Relaxed crystal structures

LiVO2F2 (P21/m), relaxed in r2SCAN:
{"group": "P2_1/m", "cell": {"a": 6.152, "b": 3.461, "c": 6.604, "beta": 111.29}, "sites": [["Li", "2e", 0.1636, 0.25, 0.1982], ["V", "2e", 0.3473, 0.25, 0.7648], ["O", "2e", 0.1937, 0.25, 0.5143], ["O", "2e", 0.5998, 0.25, 0.1525], ["F", "2e", 0.1077, 0.25, 0.8838], ["F", "2e", 0.6441, 0.25, 0.7457]]}

LiV4O4F (I4/mmm), relaxed in r2SCAN:
{"group": "I4/mmm", "cell": {"a": 3.024, "c": 21.26}, "sites": [["Li", "2a", 0, 0, 0], ["F", "2b", 0, 0, 0.5], ["O", "4e", 0, 0, 0.0963], ["V", "4e", 0, 0, 0.1989], ["O", "4e", 0, 0, 0.2999], ["V", "4e", 0, 0, 0.3996]]}

Li3V5O8 (R-3m), relaxed in r2SCAN:
{"group": "R-3m", "cell": {"a": 5.823, "c": 14.576}, "sites": [["Li", "9e", 0.5, 0, 0], ["V", "3a", 0, 0, 0], ["V", "3b", 0, 0, 0.5], ["V", "9d", 0.5, 0, 0.5], ["O", "6c", 0, 0, 0.243], ["O", "18h", 0.5011, 0.4989, 0.2493]]}

LiV3O4 (I4/mmm), relaxed in r2SCAN:
{"group": "I4/mmm", "cell": {"a": 4.193, "c": 8.294}, "sites": [["Li", "2a", 0, 0, 0], ["V", "2b", 0, 0, 0.5], ["V", "4d", 0, 0.5, 0.25], ["O", "4c", 0, 0.5, 0], ["O", "4e", 0, 0, 0.2499]]}

LiV4O5 (I4/m), relaxed in r2SCAN:
{"group": "I4/m", "cell": {"a": 6.635, "c": 4.244}, "sites": [["Li", "2a", 0, 0, 0], ["V", "8h", 0.206, 0.3956, 0], ["O", "2b", 0, 0, 0.5], ["O", "8h", 0.3051, 0.0967, 0]]}

Li2V7O9 (C2/m), relaxed in r2SCAN:
{"group": "C2/m", "cell": {"a": 9.322, "b": 4.237, "c": 8.859, "beta": 108.04}, "sites": [["Li", "4i", 0.3349, 0, 0.7823], ["V", "2a", 0, 0, 0], ["V", "4i", 0.3409, 0, 0.1168], ["V", "4i", -0.0033, 0, 0.3242], ["V", "4i", 0.327, 0, 0.4383], ["O", "2b", 0, 0.5, 0], ["O", "4i", 0.834, 0, 0.7829], ["O", "4i", 0.8279, 0, 0.1034], ["O", "4i", 0.5055, 0, 0.3386], ["O", "4i", 0.8395, 0, 0.4498]]}

LiV3O4 (I4/mmm), relaxed in HSE06:
{"group": "I4/mmm", "cell": {"a": 4.193, "c": 8.34}, "sites": [["Li", "2a", 0, 0, 0], ["V", "2b", 0, 0, 0.5], ["V", "4d", 0, 0.5, 0.25], ["O", "4c", 0, 0.5, 0], ["O", "4e", 0, 0, 0.2541]]}
